Relaxed structures from a DFT study of these cases:
- Sn in place of one Co atom 0.1 Å below the Co/Si-terminated CoSi(100) surface
- Sn in place of one Co atom 0.9 Å below the Co/Si-terminated CoSi(100) surface
- Sn in place of one Co atom 3.0 Å below the Co/Si-terminated CoSi(100) surface
- Sn in place of one Co atom 4.3 Å below the Co/Si-terminated CoSi(100) surface

They can include metastable forms, forms that only their symmetry keeps from distorting, and reference structures, such as a clean host or a free molecule. Many lattices were held, and may come from another functional. Learned potentials proposed many of the starting structures, and made any amorphous part.

A slab (39 Co, 40 Si and 1 Sn atoms), relaxed in rev-vdW-DF2 with the first 24 atoms held:
80
Lattice="8.833 0 0 0 8.833 0 0 0 23.3" pbc="T T F"
Co 3.776 1.568 5.5
Co 8.193 1.568 5.5
Co 3.776 5.985 5.5
Co 8.193 5.985 5.5
Si 2.903 3.722 5.555
Si 7.319 3.722 5.555
Si 2.903 8.139 5.555
Si 7.319 8.139 5.555
Si 1.514 1.514 6.374
Si 5.93 1.514 6.374
Co 0.64 3.776 6.428
Co 5.056 3.776 6.428
Si 1.514 5.93 6.374
Si 5.93 5.93 6.374
Co 0.64 8.193 6.428
Co 5.056 8.193 6.428
Co 2.848 2.848 7.708
Co 7.265 2.848 7.708
Co 2.848 7.265 7.708
Co 7.265 7.265 7.708
Si 3.722 0.695 7.763
Si 8.139 0.695 7.763
Si 3.722 5.111 7.763
Si 8.139 5.111 7.763
Co 1.575 0.632 8.631
Co 5.992 0.631 8.632
Si 0.686 2.893 8.563
Si 5.106 2.892 8.564
Co 1.574 5.049 8.631
Co 5.992 5.05 8.633
Si 0.687 7.307 8.565
Si 5.103 7.308 8.564
Co 3.776 1.554 9.922
Co 8.193 1.556 9.921
Co 3.774 5.971 9.925
Co 8.195 5.969 9.928
Si 2.907 3.711 9.967
Si 7.322 3.712 9.973
Si 2.902 8.125 9.972
Si 7.319 8.124 9.971
Si 1.512 1.505 10.776
Si 5.934 1.505 10.785
Co 0.645 3.767 10.83
Co 5.06 3.759 10.823
Si 1.514 5.916 10.79
Si 5.932 5.924 10.784
Co 0.641 8.17 10.827
Co 5.059 8.177 10.829
Co 2.845 2.846 12.117
Co 7.271 2.84 12.124
Co 2.831 7.248 12.123
Co 7.269 7.255 12.124
Si 3.727 0.671 12.184
Si 8.139 0.666 12.196
Si 3.722 5.093 12.19
Si 8.152 5.088 12.217
Co 1.57 0.637 12.986
Co 5.995 0.655 13.02
Si 0.7 2.871 12.977
Si 5.109 2.894 12.978
Co 5.982 5.083 13.003
Si 0.68 7.291 12.989
Si 5.118 7.315 12.996
Co 1.565 5.001 13.082
Co 3.726 1.577 14.303
Co 8.215 1.603 14.32
Co 3.74 5.99 14.312
Si 7.249 3.713 14.435
Co 8.189 5.941 14.356
Si 2.913 3.738 14.501
Si 7.31 8.139 14.54
Si 2.914 8.174 14.521
Co 5.086 3.777 15.087
Co 0.657 8.196 15.087
Co 5.11 8.206 15.103
Si 1.556 1.441 15.18
Si 5.891 1.588 15.184
Si 5.895 5.995 15.183
Si 1.579 6.147 15.184
Sn 0.38 3.86 16.255

A slab (39 Co, 40 Si and 1 Sn atoms), relaxed in rev-vdW-DF2 with the first 24 atoms held:
80
Lattice="8.833 0 0 0 8.833 0 0 0 23.3" pbc="T T F"
Co 3.776 1.568 5.5
Co 8.193 1.568 5.5
Co 3.776 5.985 5.5
Co 8.193 5.985 5.5
Si 2.903 3.722 5.555
Si 7.319 3.722 5.555
Si 2.903 8.139 5.555
Si 7.319 8.139 5.555
Si 1.514 1.514 6.374
Si 5.93 1.514 6.374
Co 0.64 3.776 6.428
Co 5.056 3.776 6.428
Si 1.514 5.93 6.374
Si 5.93 5.93 6.374
Co 0.64 8.193 6.428
Co 5.056 8.193 6.428
Co 2.848 2.848 7.708
Co 7.265 2.848 7.708
Co 2.848 7.265 7.708
Co 7.265 7.265 7.708
Si 3.722 0.695 7.763
Si 8.139 0.695 7.763
Si 3.722 5.111 7.763
Si 8.139 5.111 7.763
Co 1.577 0.632 8.632
Co 5.99 0.631 8.631
Si 0.689 2.894 8.563
Si 5.104 2.894 8.565
Co 1.575 5.047 8.633
Co 5.993 5.05 8.635
Si 0.688 7.307 8.564
Si 5.103 7.309 8.567
Co 3.772 1.557 9.921
Co 8.195 1.558 9.914
Co 3.777 5.973 9.922
Co 8.197 5.969 9.927
Si 2.907 3.712 9.973
Si 7.324 3.715 9.972
Si 2.903 8.125 9.977
Si 7.315 8.124 9.967
Si 1.515 1.51 10.782
Si 5.926 1.512 10.775
Co 0.649 3.764 10.833
Co 5.058 3.763 10.829
Si 1.516 5.914 10.788
Si 5.927 5.918 10.791
Co 0.641 8.171 10.821
Co 5.053 8.177 10.845
Co 2.857 2.848 12.128
Co 7.264 2.847 12.109
Co 2.836 7.236 12.127
Co 7.259 7.247 12.113
Si 3.72 0.674 12.195
Si 8.146 0.693 12.162
Si 3.736 5.101 12.194
Si 8.15 5.076 12.22
Co 1.573 0.618 12.987
Co 5.975 0.674 12.99
Si 0.715 2.898 13.014
Si 5.132 2.895 13.007
Co 5.987 5.072 13.031
Si 0.676 7.301 12.974
Si 5.112 7.308 13.032
Co 1.58 5.018 13.083
Co 3.71 1.571 14.337
Co 8.216 1.623 14.286
Co 3.733 5.982 14.349
Si 7.309 8.209 14.33
Si 2.961 3.74 14.447
Co 8.183 5.952 14.354
Si 7.362 3.746 14.51
Si 2.918 8.178 14.566
Co 5.122 3.736 15.133
Si 1.525 6.132 15.123
Co 0.602 8.201 15.115
Si 1.499 1.452 15.173
Si 5.922 1.565 15.197
Si 5.893 5.927 15.24
Co 5.166 8.188 15.178
Sn 7.603 7.377 16.878

A slab (39 Co, 40 Si and 1 Sn atoms), relaxed in rev-vdW-DF2 with the first 24 atoms held:
80
Lattice="8.833 0 0 0 8.833 0 0 0 23.3" pbc="T T F"
Co 3.776 1.568 5.5
Co 8.193 1.568 5.5
Co 3.776 5.985 5.5
Co 8.193 5.985 5.5
Si 2.903 3.722 5.555
Si 7.319 3.722 5.555
Si 2.903 8.139 5.555
Si 7.319 8.139 5.555
Si 1.514 1.514 6.374
Si 5.93 1.514 6.374
Co 0.64 3.776 6.428
Co 5.056 3.776 6.428
Si 1.514 5.93 6.374
Si 5.93 5.93 6.374
Co 0.64 8.193 6.428
Co 5.056 8.193 6.428
Co 2.848 2.848 7.708
Co 7.265 2.848 7.708
Co 2.848 7.265 7.708
Co 7.265 7.265 7.708
Si 3.722 0.695 7.763
Si 8.139 0.695 7.763
Si 3.722 5.111 7.763
Si 8.139 5.111 7.763
Co 1.576 0.631 8.632
Co 5.992 0.63 8.63
Si 0.691 2.892 8.568
Si 5.104 2.895 8.565
Co 1.576 5.049 8.63
Co 5.993 5.048 8.632
Si 0.69 7.307 8.563
Si 5.103 7.308 8.566
Co 3.779 1.558 9.916
Co 8.199 1.552 9.919
Co 3.776 5.974 9.922
Co 8.195 5.968 9.923
Si 2.902 3.709 9.971
Si 7.318 3.707 9.975
Si 2.91 8.14 9.987
Si 7.316 8.12 9.971
Si 1.523 1.494 10.8
Si 5.927 1.506 10.774
Co 0.648 3.755 10.832
Co 5.052 3.758 10.841
Si 1.519 5.923 10.782
Si 5.924 5.914 10.789
Co 0.646 8.17 10.825
Co 5.056 8.18 10.83
Co 2.868 2.829 12.131
Co 7.241 2.829 12.114
Co 7.244 7.238 12.119
Co 2.848 7.266 12.129
Si 8.147 0.659 12.166
Si 3.736 5.102 12.194
Si 8.13 5.07 12.192
Si 3.755 0.709 12.278
Co 5.992 0.639 12.989
Si 5.042 2.824 13.038
Si 0.73 2.869 12.986
Co 5.979 5.03 13.027
Co 1.575 5.071 12.986
Si 0.682 7.299 12.98
Si 5.101 7.32 13.011
Co 1.601 0.631 13.057
Co 8.16 1.555 14.256
Co 3.748 5.979 14.327
Co 8.126 5.966 14.311
Si 2.919 3.73 14.447
Si 7.31 3.733 14.536
Si 7.266 8.125 14.537
Si 2.865 8.14 14.605
Si 6.02 1.581 15.068
Co 5.052 3.698 15.134
Co 0.697 3.761 15.065
Si 1.47 5.992 15.141
Co 0.627 8.162 15.075
Co 5.052 8.26 15.136
Si 5.886 5.989 15.173
Si 1.355 1.529 15.251
Sn 3.83 1.539 16.559

A slab (39 Co, 40 Si and 1 Sn atoms), relaxed in rev-vdW-DF2 with the first 24 atoms held:
80
Lattice="8.833 0 0 0 8.833 0 0 0 23.3" pbc="T T F"
Co 3.776 1.568 5.5
Co 8.193 1.568 5.5
Co 3.776 5.985 5.5
Co 8.193 5.985 5.5
Si 2.903 3.722 5.555
Si 7.319 3.722 5.555
Si 2.903 8.139 5.555
Si 7.319 8.139 5.555
Si 1.514 1.514 6.374
Si 5.93 1.514 6.374
Co 0.64 3.776 6.428
Co 5.056 3.776 6.428
Si 1.514 5.93 6.374
Si 5.93 5.93 6.374
Co 0.64 8.193 6.428
Co 5.056 8.193 6.428
Co 2.848 2.848 7.708
Co 7.265 2.848 7.708
Co 2.848 7.265 7.708
Co 7.265 7.265 7.708
Si 3.722 0.695 7.763
Si 8.139 0.695 7.763
Si 3.722 5.111 7.763
Si 8.139 5.111 7.763
Co 1.57 0.62 8.65
Co 5.965 0.659 8.622
Si 0.685 2.889 8.565
Si 5.099 2.891 8.567
Co 6 5.033 8.624
Co 1.561 5.051 8.648
Si 0.693 7.293 8.581
Si 5.101 7.307 8.558
Si 7.34 8.16 9.827
Co 3.788 1.547 9.941
Co 8.199 1.559 9.942
Co 3.764 5.972 9.909
Si 2.909 3.712 9.98
Si 7.317 3.708 9.994
Co 8.166 5.979 9.992
Si 2.917 8.138 9.96
Si 5.876 5.871 10.739
Si 1.556 1.504 10.794
Si 5.944 1.498 10.816
Co 0.671 3.728 10.841
Si 1.489 5.913 10.82
Co 5.051 3.749 10.853
Co 0.575 8.185 10.946
Co 5.119 8.152 10.863
Co 2.868 7.266 12.049
Si 3.76 0.719 12.206
Co 2.879 2.865 12.151
Co 7.229 2.867 12.179
Si 3.752 5.117 12.235
Si 8.302 0.941 12.258
Si 8.233 4.886 12.308
Sn 7.322 7.365 12.392
Co 6.019 5.15 13.022
Co 6.05 0.642 13.073
Co 1.644 0.692 13.067
Si 0.8 2.908 13.116
Si 5.12 2.936 13.056
Co 1.616 5.079 13.082
Si 4.832 7.433 13.165
Si 1.037 7.328 13.261
Co 3.767 1.602 14.363
Co 8.165 1.614 14.429
Co 3.69 6.005 14.422
Co 8.221 6.048 14.352
Si 2.916 3.761 14.633
Si 7.323 3.793 14.661
Si 2.907 8.261 14.908
Si 7.324 8.297 15.141
Si 5.907 1.63 15.244
Co 0.704 3.807 15.197
Co 5.123 3.83 15.156
Si 5.904 6.043 15.216
Co 5.108 8.238 15.247
Si 1.513 1.619 15.29
Co 0.713 8.254 15.255
Si 1.487 5.987 15.382

A slab (39 Co, 40 Si and 1 Sn atoms), relaxed in rev-vdW-DF2 with the first 24 atoms held:
80
Lattice="8.833 0 0 0 8.833 0 0 0 23.3" pbc="T T F"
Co 3.776 1.568 5.5
Co 8.193 1.568 5.5
Co 3.776 5.985 5.5
Co 8.193 5.985 5.5
Si 2.903 3.722 5.555
Si 7.319 3.722 5.555
Si 2.903 8.139 5.555
Si 7.319 8.139 5.555
Si 1.514 1.514 6.374
Si 5.93 1.514 6.374
Co 0.64 3.776 6.428
Co 5.056 3.776 6.428
Si 1.514 5.93 6.374
Si 5.93 5.93 6.374
Co 0.64 8.193 6.428
Co 5.056 8.193 6.428
Co 2.848 2.848 7.708
Co 7.265 2.848 7.708
Co 2.848 7.265 7.708
Co 7.265 7.265 7.708
Si 3.722 0.695 7.763
Si 8.139 0.695 7.763
Si 3.722 5.111 7.763
Si 8.139 5.111 7.763
Co 1.573 0.625 8.642
Co 5.997 0.627 8.631
Si 0.687 2.895 8.565
Si 5.108 2.9 8.566
Co 1.568 5.054 8.64
Co 6.002 5.057 8.64
Si 0.684 7.317 8.57
Si 5.107 7.308 8.559
Co 3.787 1.553 9.912
Co 8.2 1.553 9.918
Co 3.792 5.984 9.913
Co 8.188 5.992 9.932
Si 2.91 3.718 9.963
Si 7.318 3.708 9.965
Si 2.909 8.128 9.976
Si 7.285 8.089 10.024
Si 1.512 1.497 10.787
Si 5.933 1.497 10.786
Co 0.633 3.773 10.827
Co 5.062 3.784 10.82
Si 1.505 5.932 10.794
Si 5.993 5.99 10.828
Co 5.082 8.16 10.844
Co 0.594 8.172 10.876
Co 2.839 2.846 12.093
Co 7.249 2.852 12.098
Co 2.832 7.254 12.111
Si 8.098 0.625 12.204
Si 3.748 0.679 12.182
Si 3.725 5.113 12.167
Si 8.113 5.162 12.155
Co 1.611 0.64 13.008
Co 5.986 0.682 12.986
Si 0.695 2.901 12.974
Si 5.103 2.907 12.971
Co 1.587 5.039 13.019
Co 5.996 5.087 12.951
Si 0.683 7.331 13.038
Si 5.28 7.312 12.978
Co 8.169 1.602 14.226
Co 3.747 1.592 14.288
Co 8.201 5.95 14.298
Co 3.748 5.989 14.276
Si 7.302 3.784 14.456
Si 2.976 8.144 14.518
Si 2.896 3.753 14.558
Si 1.545 1.592 15.147
Si 5.934 1.595 15.134
Co 5.11 3.795 15.08
Si 5.93 5.99 15.097
Co 0.79 8.235 15.101
Co 5.16 8.179 15.075
Co 0.646 3.764 15.15
Si 1.495 5.981 15.188
Sn 7.443 8.24 16.273
Si 8.268 2.345 16.505

A slab (39 Co, 40 Si and 1 Sn atoms), relaxed in rev-vdW-DF2 with the first 24 atoms held:
80
Lattice="8.833 0 0 0 8.833 0 0 0 23.3" pbc="T T F"
Co 3.776 1.568 5.5
Co 8.193 1.568 5.5
Co 3.776 5.985 5.5
Co 8.193 5.985 5.5
Si 2.903 3.722 5.555
Si 7.319 3.722 5.555
Si 2.903 8.139 5.555
Si 7.319 8.139 5.555
Si 1.514 1.514 6.374
Si 5.93 1.514 6.374
Co 0.64 3.776 6.428
Co 5.056 3.776 6.428
Si 1.514 5.93 6.374
Si 5.93 5.93 6.374
Co 0.64 8.193 6.428
Co 5.056 8.193 6.428
Co 2.848 2.848 7.708
Co 7.265 2.848 7.708
Co 2.848 7.265 7.708
Co 7.265 7.265 7.708
Si 3.722 0.695 7.763
Si 8.139 0.695 7.763
Si 3.722 5.111 7.763
Si 8.139 5.111 7.763
Si 5.097 7.2 8.394
Si 0.688 7.271 8.527
Co 1.539 0.668 8.633
Si 0.693 2.902 8.575
Si 5.078 2.877 8.561
Co 5.982 5.02 8.639
Co 5.988 0.574 8.731
Co 1.594 5.058 8.669
Si 2.669 8.095 9.941
Si 7.541 8.13 9.888
Co 3.781 1.509 9.99
Co 8.204 1.564 9.964
Si 2.887 3.709 10.005
Si 7.388 3.714 9.962
Co 8.233 5.945 9.966
Co 3.844 6.048 9.971
Si 5.998 1.747 10.802
Si 6.069 5.689 10.846
Si 1.51 1.524 10.863
Co 0.655 3.772 10.881
Co 4.994 3.765 10.876
Si 1.534 5.916 10.872
Co 0.643 8.187 10.945
Sn 5.067 8.158 10.905
Co 7.184 7.264 12.105
Co 2.818 2.9 12.195
Co 7.267 2.912 12.216
Co 2.871 7.32 12.19
Si 8.101 0.703 12.279
Si 3.732 5.144 12.299
Si 8.168 5.115 12.302
Si 3.612 0.804 12.427
Co 1.51 0.695 13.131
Co 5.932 0.667 13.058
Si 0.68 2.941 13.089
Si 5.083 2.931 13.105
Co 1.569 5.117 13.098
Co 5.986 5.092 13.125
Si 0.689 7.347 13.107
Si 5.201 7.266 13.383
Co 8.113 1.617 14.394
Co 3.686 6.006 14.448
Co 8.108 6.064 14.393
Co 3.706 1.631 14.488
Si 2.865 3.788 14.659
Si 7.282 3.79 14.651
Si 2.885 8.21 14.687
Si 7.287 8.243 14.724
Co 0.647 3.841 15.191
Co 5.074 3.817 15.225
Co 0.663 8.252 15.207
Si 1.426 1.638 15.299
Si 5.886 1.631 15.31
Si 1.431 6.049 15.283
Co 5.093 8.263 15.332
Si 5.869 5.985 15.425

A slab (39 Co, 40 Si and 1 Sn atoms), relaxed in rev-vdW-DF2 with the first 24 atoms held:
80
Lattice="8.833 0 0 0 8.833 0 0 0 23.3" pbc="T T F"
Co 3.776 1.568 5.5
Co 8.193 1.568 5.5
Co 3.776 5.985 5.5
Co 8.193 5.985 5.5
Si 2.903 3.722 5.555
Si 7.319 3.722 5.555
Si 2.903 8.139 5.555
Si 7.319 8.139 5.555
Si 1.514 1.514 6.374
Si 5.93 1.514 6.374
Co 0.64 3.776 6.428
Co 5.056 3.776 6.428
Si 1.514 5.93 6.374
Si 5.93 5.93 6.374
Co 0.64 8.193 6.428
Co 5.056 8.193 6.428
Co 2.848 2.848 7.708
Co 7.265 2.848 7.708
Co 2.848 7.265 7.708
Co 7.265 7.265 7.708
Si 3.722 0.695 7.763
Si 8.139 0.695 7.763
Si 3.722 5.111 7.763
Si 8.139 5.111 7.763
Si 5.1 7.224 8.425
Si 0.692 7.284 8.532
Co 1.542 0.674 8.627
Si 0.693 2.903 8.572
Si 5.081 2.872 8.562
Co 5.981 5.016 8.634
Co 5.977 0.564 8.746
Co 1.598 5.055 8.663
Co 8.24 5.934 9.938
Si 2.701 8.119 9.935
Si 7.52 8.128 9.878
Co 3.787 1.511 9.989
Co 8.203 1.562 9.957
Si 2.896 3.712 10.002
Si 7.385 3.697 9.958
Co 3.856 6.048 9.97
Si 5.988 1.706 10.809
Si 6.091 5.666 10.832
Si 1.526 5.92 10.846
Si 1.512 1.534 10.851
Co 0.659 3.773 10.868
Co 5.004 3.753 10.88
Co 0.639 8.216 10.906
Sn 5.064 8.082 11.059
Co 7.261 7.241 12.034
Co 2.785 7.323 12.148
Co 2.829 2.909 12.186
Co 7.275 2.895 12.201
Si 8.109 0.705 12.306
Si 8.191 5.105 12.308
Si 3.758 5.18 12.276
Si 3.617 0.815 12.407
Co 1.514 0.721 13.12
Co 5.959 0.661 13.085
Si 5.097 2.917 13.112
Si 0.686 2.957 13.073
Co 6.024 5.034 13.107
Co 1.584 5.14 13.081
Si 0.658 7.379 13.091
Si 5.683 7.189 13.636
Co 8.129 1.657 14.429
Co 3.777 6.06 14.365
Co 8.041 6.153 14.393
Co 3.715 1.627 14.474
Si 2.881 3.822 14.607
Si 2.944 8.196 14.567
Si 7.27 3.832 14.706
Si 7.334 8.389 15.1
Co 0.655 3.897 15.156
Si 1.456 6.091 15.226
Co 0.719 8.292 15.189
Si 1.461 1.693 15.269
Co 5.051 3.789 15.257
Si 5.872 1.633 15.357
Co 5.105 8.252 15.43
Si 5.735 5.903 15.703
